Relaxed structures from a DFT study of the etch step (*Ge)2(*SiCl)GeCl + H(g) → (*Ge)(*SiCl)GeHCl + *Ge• (H• breaking the Ge-Ge back bond) on Si0.5Ge0.5(100)-(2×1), with one Cl on each dimer atom

They can include metastable forms, forms that only their symmetry keeps from distorting, and reference structures, such as a clean host or a free molecule. Many lattices were held, and may come from another functional. Learned potentials proposed many of the starting structures, and made any amorphous part.

A slab (8 Cl, 28 Ge, 17 H and 28 Si atoms, net moment 1 μB), relaxed in r2SCAN+rVV10 with the first 32 atoms held:
81
Lattice="11.0667 0 0 0 11.0667 0 0 0 25" pbc="T T F"
H 3.596 0.844 6.008
H 9.13 0.837 6.005
H 4.705 1.918 6.013
H 10.255 1.961 6.027
H 0.814 3.578 6.035
H 6.37 3.603 6.013
H 1.926 4.693 6.019
H 7.489 4.716 6.039
H 9.122 6.337 6.039
H 3.593 6.367 6
H 4.722 7.495 6.027
H 10.248 7.492 6.04
H 0.82 9.111 6.042
H 6.348 9.117 6.04
H 1.931 10.231 6.012
H 7.464 10.232 6.009
Ge 2.767 0 6.954
Ge 8.3 0 6.954
Si 0 2.767 6.954
Ge 5.533 2.767 6.954
Ge 2.767 5.533 6.954
Si 8.3 5.533 6.954
Si 0 8.3 6.954
Si 5.533 8.3 6.954
Si 1.383 1.383 8.337
Ge 6.917 1.383 8.337
Si 4.15 4.15 8.337
Ge 9.683 4.15 8.337
Si 1.383 6.917 8.337
Si 6.917 6.917 8.337
Ge 4.15 9.683 8.337
Ge 9.683 9.683 8.337
Si 2.714 2.81 9.677
Si 0.049 5.513 9.707
Ge 5.546 5.527 9.724
Ge 2.755 8.28 9.74
Si 8.264 8.279 9.67
Si 5.54 11.059 9.71
Ge 11.066 0.054 9.758
Ge 8.33 2.747 9.788
Ge 4.126 1.408 11.007
Ge 9.661 6.891 11.007
Si 1.346 4.122 11.146
Si 6.96 4.18 11.086
Ge 6.893 9.641 11.114
Si 1.407 9.721 11.055
Si 9.713 1.406 11.229
Ge 4.168 6.913 11.213
Si 2.765 0.007 12.382
Ge 5.569 2.797 12.405
Si 8.28 5.549 12.429
Ge 0.001 8.334 12.358
Si 11.065 2.776 12.616
Ge 2.745 5.476 12.604
Si 5.528 8.325 12.622
Ge 8.346 10.997 12.558
Ge 6.749 1.228 13.822
Si 1.43 1.311 13.833
Si 4.055 9.739 13.846
Si 6.962 6.898 13.855
Ge 1.308 6.971 13.901
Si 9.776 9.624 13.894
Ge 4.245 4.102 13.98
Ge 9.626 4.251 13.96
Si 4.967 0.38 15.117
Ge 3.278 2.168 15.133
Ge 8.831 7.783 15.113
Ge 2.204 8.887 15.109
Si 0.457 10.634 15.072
H 7.42 2.18 15.18
Si 5.951 5.268 15.195
Si 10.597 6.065 15.151
Ge 7.827 3.743 15.619
Cl 10.978 0.128 16.967
Cl 0.187 5.648 17.042
Cl 5.226 5.987 16.966
Cl 5.586 10.995 17.015
Cl 2.755 2.634 17.184
Cl 8.292 8.294 17.151
Cl 2.689 8.538 17.192
Cl 8.352 3.921 17.711

A slab (8 Cl, 28 Ge, 17 H and 28 Si atoms, net moment 1 μB), relaxed in r2SCAN+rVV10 with the first 32 atoms held:
81
Lattice="11.0667 0 0 0 11.0667 0 0 0 25" pbc="T T F"
H 3.596 0.844 6.008
H 9.13 0.837 6.005
H 4.705 1.918 6.013
H 10.255 1.961 6.027
H 0.814 3.578 6.035
H 6.37 3.603 6.013
H 1.926 4.693 6.019
H 7.489 4.716 6.039
H 9.122 6.337 6.039
H 3.593 6.367 6
H 4.722 7.495 6.027
H 10.248 7.492 6.04
H 0.82 9.111 6.042
H 6.348 9.117 6.04
H 1.931 10.231 6.012
H 7.464 10.232 6.009
Ge 2.767 0 6.954
Ge 8.3 0 6.954
Si 0 2.767 6.954
Ge 5.533 2.767 6.954
Ge 2.767 5.533 6.954
Si 8.3 5.533 6.954
Si 0 8.3 6.954
Si 5.533 8.3 6.954
Si 1.383 1.383 8.337
Ge 6.917 1.383 8.337
Si 4.15 4.15 8.337
Ge 9.683 4.15 8.337
Si 1.383 6.917 8.337
Si 6.917 6.917 8.337
Ge 4.15 9.683 8.337
Ge 9.683 9.683 8.337
Si 2.735 2.8 9.662
Si 0.045 5.516 9.698
Ge 5.545 5.523 9.718
Ge 2.755 8.278 9.74
Si 8.25 8.309 9.694
Si 5.544 11.051 9.72
Ge 11.063 0.045 9.758
Ge 8.33 2.741 9.788
Ge 4.12 1.388 11.008
Ge 9.648 6.89 10.998
Si 1.376 4.125 11.097
Si 6.937 4.158 11.077
Si 1.393 9.701 11.056
Si 9.72 1.406 11.229
Ge 4.173 6.913 11.209
Ge 6.902 9.686 11.188
Ge 5.536 2.791 12.406
Si 8.281 5.508 12.405
Ge 11.036 8.331 12.366
Si 2.76 11.044 12.375
Si 0.063 2.769 12.547
Ge 2.714 5.492 12.579
Si 5.544 8.288 12.643
Ge 8.338 0.031 12.667
Si 1.425 1.284 13.821
Ge 9.7 4.216 13.84
Si 4.072 9.725 13.831
Si 6.982 6.826 13.865
Ge 1.275 6.96 13.904
Si 9.759 9.623 13.92
Ge 6.82 1.461 13.992
Ge 4.178 4.104 13.951
Si 4.989 0.385 15.093
Ge 3.258 2.151 15.122
Ge 8.825 7.754 15.117
Ge 2.217 8.874 15.105
Si 0.465 10.608 15.082
Si 5.914 5.204 15.193
Si 10.561 6.013 15.164
Ge 7.032 3.134 15.802
H 6.049 2.631 16.88
Cl 8.905 3.131 16.894
Cl 5.202 6.03 16.932
Cl 11.047 0.057 17.002
Cl 5.49 10.836 16.985
Cl 0.117 5.646 17.074
Cl 2.717 2.652 17.164
Cl 8.286 8.257 17.156
Cl 2.66 8.495 17.192

A slab (8 Cl, 28 Ge, 17 H and 28 Si atoms, net moment 1 μB), relaxed in r2SCAN+rVV10 with the first 32 atoms held:
81
Lattice="11.0667 0 0 0 11.0667 0 0 0 25" pbc="T T F"
H 3.596 0.844 6.008
H 9.13 0.837 6.006
H 4.704 1.918 6.013
H 10.255 1.961 6.027
H 0.814 3.578 6.035
H 6.37 3.603 6.013
H 1.926 4.693 6.019
H 7.489 4.716 6.039
H 9.122 6.337 6.039
H 3.593 6.368 6
H 4.722 7.494 6.027
H 10.248 7.492 6.04
H 0.82 9.111 6.042
H 6.348 9.117 6.04
H 1.931 10.231 6.012
H 7.464 10.232 6.009
Ge 2.767 0 6.954
Ge 8.3 0 6.954
Si 0 2.767 6.954
Ge 5.533 2.767 6.954
Ge 2.767 5.533 6.954
Si 8.3 5.533 6.954
Si 0 8.3 6.954
Si 5.533 8.3 6.954
Si 1.383 1.383 8.337
Ge 6.917 1.383 8.337
Si 4.15 4.15 8.337
Ge 9.683 4.15 8.337
Si 1.383 6.917 8.337
Si 6.917 6.917 8.337
Ge 4.15 9.683 8.337
Ge 9.683 9.683 8.337
Si 2.744 2.797 9.664
Si 0.049 5.514 9.694
Ge 5.537 5.525 9.719
Ge 2.754 8.276 9.74
Si 8.248 8.315 9.692
Si 5.545 11.053 9.718
Ge 11.06 0.041 9.757
Ge 8.328 2.743 9.789
Ge 4.125 1.383 11.017
Ge 9.649 6.891 10.983
Si 1.388 4.13 11.092
Si 6.917 4.145 11.077
Si 1.387 9.694 11.056
Si 9.715 1.399 11.226
Ge 4.169 6.916 11.215
Ge 6.903 9.697 11.188
Ge 5.54 2.772 12.437
Si 8.261 5.521 12.37
Ge 11.035 8.316 12.367
Si 2.753 11.039 12.368
Si 0.079 2.757 12.521
Ge 2.721 5.487 12.596
Si 5.537 8.307 12.636
Ge 8.327 0.044 12.681
Si 1.443 1.293 13.818
Ge 9.721 4.242 13.751
Si 6.978 6.843 13.839
Si 4.083 9.76 13.831
Ge 1.289 6.966 13.924
Si 9.759 9.624 13.904
Ge 4.183 4.092 13.975
Ge 6.848 1.491 14.066
Si 10.543 5.998 15.133
Ge 8.825 7.755 15.099
Ge 2.22 8.898 15.115
Si 0.454 10.626 15.065
Si 5.01 0.383 15.151
Ge 3.261 2.147 15.169
Si 5.927 5.221 15.166
Ge 7.308 3.287 15.739
H 8.725 3.442 16.302
Cl 5.221 6.107 16.873
Cl 5.464 10.56 16.938
Cl 10.961 0.119 16.956
Cl 2.55 2.657 17.15
Cl 10.98 5.438 17.051
Cl 8.327 8.228 17.156
Cl 2.553 8.449 17.208
Cl 6.171 2.702 17.52
